Relaxed structures: Fm-3m YSe(100) on Fd-3m NdPt2(100)

2 cells of YSe(100) on 1 of NdPt2(100), with [010] along [011]; the film is strained by −4.7% and −4.7% in the plane and +0.5% along its normal. The learned potential PET-MAD placed the film on the substrate, for up to three pairs of terminations. DFT then relaxed up to 6 Å on each side of the interface, with the rest of the substrate held and the rest of the film rigid, and the same atoms of each slab alone.

The interface (6 Nd, 12 Pt, 10 Se and 10 Y atoms), relaxed in r2SCAN+rVV10:
38
Lattice="5.473 0 0 0 5.473 0 0 0 40.32" pbc="T T F"
Nd 2.73 2.743 7.439
Pt 1.317 0.005 8.401
Pt 4.157 5.471 8.409
Nd 5.467 2.739 9.37
Pt 2.735 1.382 10.302
Pt 2.729 4.093 10.3
Nd 0.002 0.006 11.328
Pt 1.373 2.737 12.299
Pt 4.111 2.737 12.288
Nd 2.726 0 13.265
Pt 0.02 1.367 14.206
Pt 0.02 4.111 14.203
Nd 2.753 2.737 15.182
Pt 4.064 0 16.062
Pt 1.262 0.001 16.229
Nd 0.069 2.737 17.209
Pt 2.799 1.391 17.969
Pt 2.799 4.083 17.969
Y 0.669 0.001 19.503
Y 3.173 2.737 20.427
Se 0.439 2.737 20.864
Se 3.297 0.001 20.99
Se 3.212 2.737 23.735
Se 0.485 0.001 23.774
Y 3.222 0 23.822
Y 0.473 2.737 23.79
Y 0.488 0.002 26.735
Se 3.224 0.002 26.735
Se 0.488 2.738 26.735
Y 3.224 2.738 26.735
Se 3.22 2.734 29.518
Se 0.484 5.471 29.518
Y 0.485 2.734 29.784
Y 3.222 5.47 29.784
Y 0.483 0.004 32.274
Y 3.219 2.74 32.274
Se 3.219 0.003 32.817
Se 0.482 2.74 32.817

The strained slab of Fm-3m YSe(100) alone (10 Se and 10 Y atoms), relaxed in r2SCAN+rVV10:
20
Lattice="5.473 0 0 0 5.473 0 0 0 25.6" pbc="T T F"
Se 0.575 2.736 6.43
Se 3.312 5.472 6.43
Y 3.312 2.736 7.154
Y 0.575 5.472 7.154
Y 0.575 2.735 9.413
Y 3.312 5.472 9.413
Se 3.312 2.736 10.009
Se 0.575 5.472 10.009
Se 0.576 2.736 12.814
Y 3.312 2.736 12.814
Y 0.576 5.472 12.814
Se 3.312 5.472 12.814
Se 3.308 2.732 15.597
Se 0.572 5.469 15.597
Y 0.573 2.732 15.863
Y 3.31 5.468 15.863
Y 0.571 0.002 18.353
Y 3.307 2.738 18.353
Se 3.307 0.001 18.896
Se 0.57 2.738 18.896

The interface (6 Nd, 12 Pt, 10 Se and 10 Y atoms), relaxed in r2SCAN+rVV10:
38
Lattice="5.473 0 0 0 5.473 0 0 0 40.32" pbc="T T F"
Pt 4.433 5.462 7.446
Nd 0.176 2.744 7.747
Pt 2.665 1.347 9.001
Pt 2.649 4.12 8.992
Nd 0.072 0.005 9.955
Pt 1.345 2.734 10.94
Pt 4.096 2.741 10.912
Nd 2.773 5.471 11.899
Pt 0 1.368 12.911
Pt 0 4.105 12.911
Nd 2.747 2.738 13.855
Pt 4.053 0 14.8
Pt 1.335 5.472 14.842
Nd 0.048 2.737 15.746
Pt 2.645 1.402 16.774
Pt 2.672 4.121 16.806
Nd 5.38 0.002 17.601
Pt 4.485 2.617 18.468
Y 1.748 2.944 19.32
Se 1.514 0.379 20.774
Y 4.257 0.745 21.032
Se 4.21 3.464 21.006
Y 1.508 0.634 23.702
Y 4.242 3.393 23.815
Se 4.247 0.658 23.874
Se 1.505 3.376 23.855
Se 1.503 0.659 26.772
Y 4.239 0.659 26.772
Y 1.503 3.395 26.772
Se 4.239 3.395 26.772
Se 4.236 0.655 29.556
Se 1.499 3.392 29.556
Y 1.5 0.655 29.822
Y 4.237 3.391 29.822
Y 4.234 0.661 32.311
Y 1.498 3.397 32.311
Se 1.497 0.66 32.854
Se 4.234 3.397 32.854

The interface (6 Nd, 12 Pt, 10 Se and 10 Y atoms), relaxed in r2SCAN+rVV10:
38
Lattice="5.473 0 0 0 5.473 0 0 0 40.32" pbc="T T F"
Pt 4.166 0 7.45
Pt 1.31 5.471 7.447
Nd 0.005 2.741 7.717
Pt 2.738 1.377 9.301
Pt 2.736 4.089 9.294
Nd 0 0.001 10.116
Pt 1.364 2.733 11.212
Pt 4.118 2.737 11.206
Nd 2.736 5.471 12.152
Pt 0.001 1.379 13.124
Pt 0.002 4.111 13.114
Nd 2.742 2.731 14.072
Pt 1.364 5.469 15.06
Pt 4.119 5.468 15.061
Nd 0.006 2.71 15.974
Pt 2.744 1.397 17.001
Pt 2.743 4.114 17.006
Nd 5.472 5.418 17.798
Y 2.776 2.844 19.458
Se 0.055 3.083 20.767
Se 2.815 0.206 20.873
Y 0.08 0.359 21.253
Y 2.817 0.324 23.775
Y 0.075 3.077 23.757
Se 2.812 3.064 23.842
Se 0.08 0.34 23.977
Y 0.076 0.337 26.782
Se 2.813 0.337 26.782
Se 0.076 3.073 26.782
Y 2.813 3.073 26.782
Se 0.072 0.333 29.565
Se 2.809 3.069 29.565
Y 2.81 0.332 29.831
Y 0.074 3.069 29.831
Y 0.071 0.339 32.32
Y 2.808 3.075 32.32
Se 2.807 0.338 32.863
Se 0.071 3.075 32.863

The slab of Fd-3m NdPt2(100) alone (6 Nd and 12 Pt atoms), relaxed in r2SCAN+rVV10:
18
Lattice="5.473 0 0 0 5.473 0 0 0 24" pbc="T T F"
Pt 4.166 0 6.664
Pt 1.31 5.471 6.661
Nd 0.005 2.741 6.931
Pt 2.738 1.377 8.515
Pt 2.736 4.089 8.508
Nd 0 0.001 9.33
Pt 1.364 2.733 10.427
Pt 4.118 2.737 10.42
Nd 2.736 5.471 11.366
Pt 5.465 1.358 12.329
Pt 5.465 4.107 12.331
Nd 2.733 2.735 13.28
Pt 4.142 0 14.334
Pt 1.387 5.468 14.257
Nd 5.467 2.729 15.136
Pt 2.707 1.438 16.156
Pt 2.72 4.042 16.164
Nd 0.174 5.463 17.012
